Relaxed structures: R3m NiS(11-20) on P6/mmm LaCu2(10-11)

4 cells of NiS(11-20) on 3 of LaCu2(10-11), with [1-102] along [11-2-3]; the film is strained by +3.0% and −2.3% in the plane and −0.3% along its normal. The learned potential PET-MAD placed the film on the substrate, for up to three pairs of terminations. DFT then relaxed up to 6 Å on each side of the interface, with the rest of the substrate held and the rest of the film rigid, and the same atoms of each slab alone.

The interface (30 Cu, 15 La, 36 Ni and 36 S atoms), relaxed in r2SCAN+rVV10:
117
Lattice="-2.1417 5.3449 0 -10.7083 -5.3449 0 0 0 40.32" pbc="T T F"
Cu -8.574 -3.041 7.312
Cu -6.432 2.304 7.312
Cu -2.149 2.304 7.312
La -10.714 -5.213 7.435
La -8.572 0.132 7.435
La -4.289 0.132 7.435
Cu -10.716 -2.09 7.932
Cu -6.432 -2.09 7.932
Cu -4.291 3.255 7.932
Cu -10.707 -0.137 9.518
Cu -6.423 -0.137 9.518
Cu -2.14 -0.137 9.518
La -8.567 -2.408 10.151
La -6.425 2.937 10.151
La -2.142 2.937 10.151
Cu -10.707 -4.62 10.45
Cu -8.565 0.725 10.45
Cu -4.282 0.725 10.45
Cu -10.708 -2.906 12.274
Cu -6.425 -2.906 12.274
Cu -4.283 2.439 12.274
La -10.708 0.196 12.719
La -6.425 0.196 12.719
La -2.142 0.196 12.719
Cu -8.567 -2.047 13.164
Cu -4.283 -2.047 13.164
Cu -2.142 3.297 13.164
Cu -8.531 -0.207 14.789
La -4.474 2.467 15.133
La -10.501 -2.768 15.208
Cu -2.191 4.801 15.197
Cu -4.257 -0.544 15.494
La -6.471 -2.616 15.555
Cu -2.109 0.781 15.817
Cu -10.672 0.169 16.255
Cu -6.578 0.568 16.368
Cu -2.149 3.137 16.925
Cu -8.531 -0.885 16.998
Cu -2.267 -1.078 17.22
Cu -8.731 -3.23 17.603
Cu -6.508 2.874 17.603
Cu -10.621 -1.565 18.032
S -6.325 -1.35 18.424
La -4.281 0.922 18.594
S -1.799 2.535 19.027
La -10.748 -5.033 19.072
S -4.885 3.668 19.344
La -8.526 0.82 19.365
S -9.173 -2.39 19.662
Ni -4.673 -1.815 20.352
Ni -7.202 -1.941 20.481
Ni -11.104 -1.979 20.585
Ni -3.048 3.348 20.675
S -10.95 0.173 21.044
S -4.65 0.249 21.221
S -7.799 -0.2 21.904
S -1.32 -0.183 21.864
S -5.781 -2.473 22.14
Ni -6.263 1.477 22.064
Ni -10.419 -3.949 22.184
Ni -3.031 1.268 22.179
Ni -9.464 1.362 22.171
S -1.493 2.781 22.369
Ni -6.242 -0.714 23.428
S -4.624 2.373 23.367
S -8.857 -2.965 23.459
Ni -2.059 4.567 23.549
Ni -9.144 -0.822 23.58
Ni -2.646 -0.838 23.604
Ni -9.421 1.301 24.743
Ni -10.19 -4.105 24.791
S -10.999 -0.525 24.788
S -4.541 -0.544 24.767
Ni -5.882 1.229 24.782
Ni -3.064 1.261 24.768
S -7.727 -0.006 25.082
S -1.33 0.019 25.128
S -9.877 -2.889 26.535
S -6.664 -2.889 26.535
S -5.593 2.455 26.535
S -2.381 2.455 26.535
Ni -11.411 -1.285 26.871
Ni -8.198 -1.285 26.871
Ni -4.986 -1.285 26.871
Ni -3.915 4.06 26.871
Ni -11.404 -3.403 28.115
Ni -8.191 -3.403 28.115
S -9.879 -0.206 28.115
S -6.666 -0.206 28.115
S -3.454 -0.206 28.115
Ni -7.121 1.942 28.115
Ni -3.908 1.942 28.115
S -2.383 5.139 28.115
Ni -11.437 -1.285 29.341
Ni -8.224 -1.285 29.341
Ni -5.012 -1.285 29.341
Ni -3.941 4.06 29.341
S -9.787 -2.914 29.666
S -6.575 -2.914 29.666
S -5.504 2.431 29.666
S -2.291 2.431 29.666
S -11.393 -0.367 31.351
S -8.181 -0.367 31.351
S -4.968 -0.367 31.351
S -1.756 -0.367 31.351
Ni -9.646 -3.678 31.688
Ni -8.576 1.667 31.688
Ni -5.363 1.667 31.688
Ni -2.151 1.667 31.688
Ni -9.77 -1.407 32.319
Ni -6.557 -1.407 32.319
Ni -3.344 -1.407 32.319
Ni -2.274 3.938 32.319
S -11.342 -2.823 33.058
S -8.13 -2.823 33.058
S -7.059 2.522 33.058
S -3.846 2.522 33.058

The strained slab of R3m NiS(11-20) alone (36 Ni and 36 S atoms), relaxed in r2SCAN+rVV10:
72
Lattice="-2.1417 5.3449 0 -10.7083 -5.3449 0 0 0 25.92" pbc="T T F"
S -10.029 -2.982 6.504
S -6.817 -2.982 6.504
S -5.746 2.363 6.504
S -2.534 2.363 6.504
Ni -11.646 -1.686 7.204
Ni -8.433 -1.686 7.204
Ni -5.221 -1.686 7.204
Ni -4.15 3.659 7.204
S -10.031 -0.392 7.856
S -6.819 -0.392 7.856
S -3.606 -0.392 7.856
S -2.535 4.953 7.856
Ni -10.398 -3.8 8.504
Ni -9.327 1.545 8.504
Ni -6.114 1.545 8.504
Ni -2.902 1.545 8.504
S -8.862 -2.856 9.759
Ni -12.44 -0.728 9.842
Ni -9.228 -0.728 9.842
Ni -6.015 -0.728 9.842
Ni -2.803 -0.728 9.842
S -7.792 2.489 9.759
S -4.579 2.489 9.759
S -1.367 2.489 9.759
Ni -10.362 -3.919 10.995
Ni -9.291 1.426 10.995
Ni -6.078 1.426 10.995
Ni -2.866 1.426 10.995
S -10.986 -0.169 11.338
S -7.774 -0.169 11.338
S -4.561 -0.169 11.338
S -1.349 -0.169 11.338
S -9.912 -2.851 12.894
S -6.699 -2.851 12.894
S -5.628 2.494 12.894
S -2.416 2.494 12.894
Ni -11.446 -1.247 13.231
Ni -8.233 -1.247 13.231
Ni -5.021 -1.247 13.231
Ni -3.95 4.098 13.231
Ni -11.439 -3.364 14.475
Ni -8.226 -3.364 14.475
S -9.913 -0.168 14.475
S -6.701 -0.168 14.475
S -3.488 -0.168 14.475
Ni -7.155 1.98 14.475
Ni -3.943 1.98 14.475
S -2.418 5.177 14.475
Ni -11.472 -1.246 15.7
Ni -8.259 -1.246 15.7
Ni -5.047 -1.246 15.7
Ni -3.976 4.098 15.7
S -9.822 -2.875 16.026
S -6.61 -2.875 16.026
S -5.539 2.47 16.026
S -2.326 2.469 16.026
S -11.428 -0.328 17.711
S -8.216 -0.328 17.711
S -5.003 -0.328 17.711
S -1.791 -0.328 17.711
Ni -9.681 -3.639 18.048
Ni -8.611 1.706 18.048
Ni -5.398 1.706 18.048
Ni -2.186 1.706 18.048
Ni -9.804 -1.369 18.679
Ni -6.592 -1.369 18.679
Ni -3.379 -1.369 18.679
Ni -2.309 3.976 18.679
S -11.377 -2.784 19.417
S -8.165 -2.784 19.417
S -7.094 2.561 19.417
S -3.881 2.561 19.417

The interface (30 Cu, 15 La, 36 Ni and 36 S atoms), relaxed in r2SCAN+rVV10:
117
Lattice="-2.1417 5.3449 0 -10.7083 -5.3449 0 0 0 40.32" pbc="T T F"
Cu -8.574 -3.041 7.371
Cu -6.432 2.304 7.371
Cu -2.149 2.304 7.371
La -10.714 -5.213 7.494
La -8.572 0.132 7.494
La -4.289 0.132 7.494
Cu -10.716 -2.09 7.991
Cu -6.432 -2.09 7.991
Cu -4.291 3.255 7.991
Cu -10.707 -0.137 9.577
Cu -6.423 -0.137 9.577
Cu -2.14 -0.137 9.577
La -8.567 -2.408 10.21
La -6.425 2.937 10.21
La -2.142 2.937 10.21
Cu -10.707 -4.62 10.509
Cu -8.565 0.725 10.509
Cu -4.282 0.725 10.509
Cu -10.708 -2.906 12.333
Cu -6.425 -2.906 12.333
Cu -4.283 2.439 12.333
La -10.708 0.196 12.778
La -6.425 0.196 12.778
La -2.142 0.196 12.778
Cu -8.567 -2.047 13.223
Cu -4.283 -2.047 13.223
Cu -2.142 3.297 13.223
Cu -8.566 -0.503 15.149
La -10.805 -2.917 15.164
Cu -4.262 -0.451 15.202
La -6.219 -2.786 15.314
La -4.325 2.603 15.324
Cu -2.047 4.674 15.657
Cu -10.634 0.642 15.934
Cu -2.114 0.296 16.237
Cu -6.441 0.205 16.322
Cu -8.623 -2.101 16.893
Cu -2.127 2.723 17.408
Cu -10.925 -1.152 17.469
Cu -6.328 2.564 17.698
Cu -6.348 -1.718 18.043
Cu -4.191 3.717 18.022
La -4.092 0.572 18.543
La -10.789 -4.388 18.758
S -8.327 -2.854 18.925
La -8.525 0.351 19.027
S -11.099 -0.935 19.782
S -6.059 -0.535 19.976
S -1.99 -0.737 20.104
Ni -2.247 3.078 20.219
Ni -5.561 2.947 20.35
Ni -7.03 -2.371 20.647
Ni -9.611 -2.349 20.66
S -3.805 1.822 21.175
S -7.263 2.036 21.375
S -11.461 -3.445 21.582
Ni -3.466 -0.238 21.779
Ni -0.659 -0.236 21.85
Ni -7.115 -0.087 21.83
Ni -10.102 -0.198 21.867
S -8.32 -3.436 22.022
Ni -2.642 2.918 22.851
Ni -10.165 -2.35 23.017
Ni -6.138 3.078 23
Ni -6.852 -2.193 23.086
S -11.786 -0.766 23.228
S -5.247 -0.489 23.16
S -8.509 -0.685 23.329
S -2.107 -0.977 23.376
S -3.168 1.879 24.796
S -10.683 -3.416 24.872
S -7.44 -3.37 24.902
S -6.434 1.946 24.86
Ni -11.282 0.332 25.205
Ni -8.07 0.332 25.205
Ni -4.857 0.332 25.205
Ni -1.645 0.332 25.205
Ni -9.148 -2.895 26.449
Ni -5.935 -2.895 26.449
S -9.602 -0.747 26.449
S -6.39 -0.747 26.449
S -3.177 -0.747 26.449
Ni -1.652 2.45 26.449
Ni -4.864 2.45 26.449
S -2.107 4.598 26.449
Ni -11.283 0.333 27.694
Ni -8.07 0.333 27.694
Ni -4.858 0.333 27.694
Ni -1.645 0.333 27.694
S -10.676 -3.408 28.029
S -7.463 -3.408 28.029
S -6.392 1.937 28.029
S -3.18 1.937 28.029
S -11.67 -0.693 29.626
S -8.457 -0.693 29.626
S -5.245 -0.693 29.626
S -2.032 -0.693 29.626
Ni -10.214 -2.28 29.811
Ni -7.001 -2.28 29.811
Ni -5.93 3.065 29.811
Ni -2.718 3.065 29.811
Ni -10.005 -0.289 31.139
Ni -6.792 -0.289 31.139
Ni -3.58 -0.289 31.139
Ni -2.509 5.056 31.139
S -10.956 -3.535 31.474
S -7.743 -3.535 31.474
S -6.672 1.81 31.474
S -3.46 1.81 31.474
Ni -9.339 -2.377 32.304
Ni -6.127 -2.377 32.304
Ni -5.056 2.968 32.304
Ni -1.843 2.968 32.304
S -10.954 -1.051 33.002
S -7.741 -1.051 33.002
S -4.529 -1.051 33.002
S -3.458 4.294 33.002

The strained slab of R3m NiS(11-20) alone (36 Ni and 36 S atoms), relaxed in r2SCAN+rVV10:
72
Lattice="-2.1417 5.3449 0 -10.7083 -5.3449 0 0 0 26.88" pbc="T T F"
S -11.031 -0.983 6.881
S -7.82 -0.982 6.882
S -4.606 -0.982 6.881
S -3.537 4.363 6.882
Ni -9.417 -2.336 7.538
Ni -6.205 -2.334 7.538
Ni -5.134 3.009 7.538
Ni -1.921 3.01 7.538
S -11.034 -3.502 8.401
S -7.821 -3.502 8.403
S -6.75 1.843 8.401
S -3.537 1.843 8.402
Ni -10.046 -0.264 8.753
Ni -6.837 -0.263 8.754
Ni -3.621 -0.263 8.753
Ni -2.553 5.082 8.754
Ni -10.187 -2.273 10.047
Ni -6.971 -2.272 10.047
Ni -5.904 3.072 10.047
Ni -2.688 3.072 10.047
S -11.716 -0.707 10.268
S -8.504 -0.71 10.269
S -5.291 -0.707 10.268
S -2.079 -0.71 10.269
S -10.689 -3.405 11.851
S -7.476 -3.404 11.851
S -6.406 1.94 11.851
S -3.193 1.94 11.851
Ni -11.301 0.343 12.195
Ni -8.089 0.343 12.195
Ni -4.876 0.343 12.195
Ni -1.664 0.343 12.195
Ni -9.167 -2.884 13.439
Ni -5.954 -2.884 13.439
S -9.621 -0.736 13.439
S -6.409 -0.736 13.439
S -3.196 -0.736 13.439
Ni -4.883 2.461 13.439
Ni -1.671 2.461 13.439
S -2.125 4.609 13.439
Ni -11.302 0.344 14.684
Ni -8.089 0.344 14.684
Ni -4.877 0.344 14.684
Ni -1.664 0.344 14.684
S -10.694 -3.397 15.019
S -7.482 -3.397 15.019
S -6.411 1.948 15.019
S -3.199 1.948 15.019
S -11.688 -0.682 16.616
S -8.476 -0.682 16.616
S -5.263 -0.682 16.616
S -2.051 -0.681 16.616
Ni -10.232 -2.268 16.801
Ni -7.02 -2.268 16.801
Ni -5.949 3.076 16.801
Ni -2.737 3.076 16.801
Ni -10.024 -0.278 18.129
Ni -6.811 -0.278 18.129
Ni -3.599 -0.278 18.129
Ni -2.528 5.067 18.129
S -10.974 -3.524 18.464
S -7.762 -3.524 18.464
S -6.691 1.821 18.464
S -3.478 1.821 18.464
Ni -9.358 -2.366 19.293
Ni -6.145 -2.366 19.293
Ni -5.074 2.979 19.293
Ni -1.862 2.979 19.293
S -10.972 -1.039 19.992
S -7.76 -1.039 19.992
S -4.547 -1.039 19.992
S -3.477 4.305 19.992

The interface (30 Cu, 15 La, 36 Ni and 36 S atoms), relaxed in r2SCAN+rVV10:
117
Lattice="-2.1417 5.3449 0 -10.7083 -5.3449 0 0 0 40.32" pbc="T T F"
Cu -8.574 -3.041 7.427
Cu -6.432 2.304 7.427
Cu -2.149 2.304 7.427
La -10.714 -5.213 7.55
La -8.572 0.132 7.55
La -4.289 0.132 7.55
Cu -10.716 -2.09 8.047
Cu -6.432 -2.09 8.047
Cu -4.291 3.255 8.047
Cu -10.707 -0.137 9.633
Cu -6.423 -0.137 9.633
Cu -2.14 -0.137 9.633
La -8.567 -2.408 10.266
La -6.425 2.937 10.266
La -2.142 2.937 10.266
Cu -10.707 -4.62 10.565
Cu -8.565 0.725 10.565
Cu -4.282 0.725 10.565
Cu -10.708 -2.906 12.389
Cu -6.425 -2.906 12.389
Cu -4.283 2.439 12.389
La -10.708 0.196 12.834
La -6.425 0.196 12.834
La -2.142 0.196 12.834
Cu -8.567 -2.047 13.279
Cu -4.283 -2.047 13.279
Cu -2.142 3.297 13.279
Cu -8.567 -0.241 14.966
Cu -4.239 -0.226 14.992
Cu -2.13 5.128 14.997
La -6.446 -2.45 15.459
La -10.719 -2.508 15.601
La -4.204 2.908 15.56
Cu -6.427 0.751 15.723
Cu -10.674 0.705 15.814
Cu -2.116 0.66 16.032
Cu -6.488 2.425 17.526
Cu -8.447 -3.025 17.703
La -4.494 0.079 18.016
La -12.58 -0.022 18.106
La -8.474 0.06 18.056
Cu -2.125 2.192 18.101
Cu -4.428 3.216 18.722
Cu -10.5 -2.286 18.836
Cu -6.37 -2.342 18.936
Ni -6.372 1.833 19.802
S -6.726 -0.289 20.119
S -10.277 -0.184 20.112
Ni -8.469 -3.383 20.153
Ni -1.14 1.808 20.437
S -3.582 -0.4 20.5
Ni -3.943 1.707 20.535
S -0.608 -0.266 20.602
Ni -5.264 -1.546 21.296
Ni -8.511 -1.257 21.307
Ni -11.657 -1.316 21.44
S -10.139 -2.906 21.645
Ni -4.189 3.86 21.604
S -7.059 -2.819 21.761
S -5.821 2.353 21.816
S -2.567 2.449 21.961
S -8.024 -0.188 23.261
S -4.786 -0.336 23.377
S -11.184 -0.244 23.365
S -1.559 -0.303 23.473
Ni -10.581 -3.987 23.694
Ni -6.322 1.294 23.692
Ni -9.562 1.389 23.668
Ni -3.099 1.3 23.763
S -9.072 -2.907 24.932
Ni -9.493 -0.754 24.914
S -8.011 2.407 24.945
Ni -6.31 -0.793 24.963
Ni -3.114 -0.808 24.994
S -4.797 2.387 24.963
S -1.551 2.419 24.976
Ni -2.007 4.571 24.968
Ni -10.597 -4.013 26.205
Ni -9.526 1.332 26.205
Ni -6.314 1.332 26.205
Ni -3.101 1.332 26.205
S -11.204 -0.272 26.54
S -7.991 -0.272 26.54
S -4.779 -0.272 26.54
S -1.566 -0.272 26.54
S -10.134 -2.944 28.101
S -6.921 -2.944 28.101
S -5.851 2.401 28.101
S -2.638 2.401 28.101
Ni -11.699 -1.354 28.444
Ni -8.487 -1.354 28.444
Ni -5.274 -1.354 28.444
Ni -4.204 3.99 28.444
Ni -8.349 -3.455 29.684
S -10.225 -0.272 29.669
S -7.012 -0.272 29.669
S -3.8 -0.272 29.669
S -0.588 -0.272 29.669
Ni -7.279 1.89 29.684
Ni -4.066 1.89 29.684
Ni -0.854 1.89 29.684
Ni -11.816 -1.261 30.935
Ni -8.603 -1.261 30.935
Ni -5.391 -1.261 30.935
Ni -4.32 4.084 30.935
S -9.826 -3.083 31.334
S -6.613 -3.083 31.334
S -5.543 2.262 31.334
S -2.33 2.262 31.334
Ni -10.344 0.818 32.061
Ni -7.131 0.818 32.061
Ni -3.919 0.818 32.061
Ni -0.706 0.818 32.061
S -11.925 -0.353 32.933
S -8.713 -0.353 32.933
S -5.5 -0.353 32.933
S -2.288 -0.353 32.933

The strained slab of R3m NiS(11-20) alone (36 Ni and 36 S atoms), relaxed in r2SCAN+rVV10:
72
Lattice="-2.1417 5.3449 0 -10.7083 -5.3449 0 0 0 26.88" pbc="T T F"
S -12.655 -0.059 6.913
S -6.229 -0.059 6.914
S -9.45 -0.359 7.206
S -3.025 -0.359 7.207
Ni -8.909 -4.107 7.739
Ni -4.625 1.237 7.739
Ni -7.913 1.202 7.754
Ni -1.488 1.203 7.753
Ni -11.201 -1.048 8.373
Ni -7.558 -1.013 8.412
Ni -4.776 -1.049 8.373
Ni -3.275 4.332 8.411
S -10.599 -3.076 8.713
S -6.315 2.268 8.713
S -7.36 -3.075 8.77
S -3.077 2.27 8.77
S -11.1 -0.27 10.411
S -7.846 -0.285 10.432
S -4.675 -0.27 10.411
S -1.421 -0.285 10.431
Ni -10.635 -3.993 10.757
Ni -9.56 1.341 10.77
Ni -3.135 1.341 10.77
Ni -6.352 1.351 10.757
S -9.091 -2.921 11.97
S -5.88 -2.918 11.97
Ni -9.468 -0.78 11.964
Ni -6.254 -0.774 11.984
Ni -3.043 -0.78 11.964
S -4.808 2.424 11.97
S -1.597 2.427 11.97
Ni -1.971 4.571 11.984
Ni -10.593 -3.995 13.237
Ni -9.523 1.35 13.237
Ni -6.31 1.35 13.237
Ni -3.098 1.35 13.237
S -11.2 -0.254 13.572
S -7.988 -0.254 13.572
S -4.775 -0.254 13.572
S -1.563 -0.254 13.572
S -10.13 -2.926 15.133
S -6.918 -2.926 15.133
S -5.847 2.419 15.133
S -2.635 2.419 15.133
Ni -11.696 -1.337 15.476
Ni -8.483 -1.337 15.476
Ni -5.271 -1.337 15.476
Ni -4.2 4.008 15.476
Ni -8.346 -3.438 16.716
S -10.221 -0.255 16.701
S -7.009 -0.255 16.701
S -3.796 -0.255 16.701
S -0.584 -0.255 16.701
Ni -7.275 1.907 16.716
Ni -4.062 1.907 16.716
Ni -0.85 1.907 16.716
Ni -11.812 -1.244 17.967
Ni -8.6 -1.244 17.967
Ni -5.387 -1.244 17.967
Ni -4.316 4.101 17.967
S -9.822 -3.065 18.366
S -6.61 -3.065 18.366
S -5.539 2.28 18.366
S -2.327 2.28 18.366
Ni -10.34 0.836 19.093
Ni -7.128 0.836 19.093
Ni -3.915 0.836 19.093
Ni -0.703 0.836 19.093
S -11.922 -0.335 19.965
S -8.709 -0.335 19.965
S -5.497 -0.335 19.965
S -2.284 -0.335 19.965
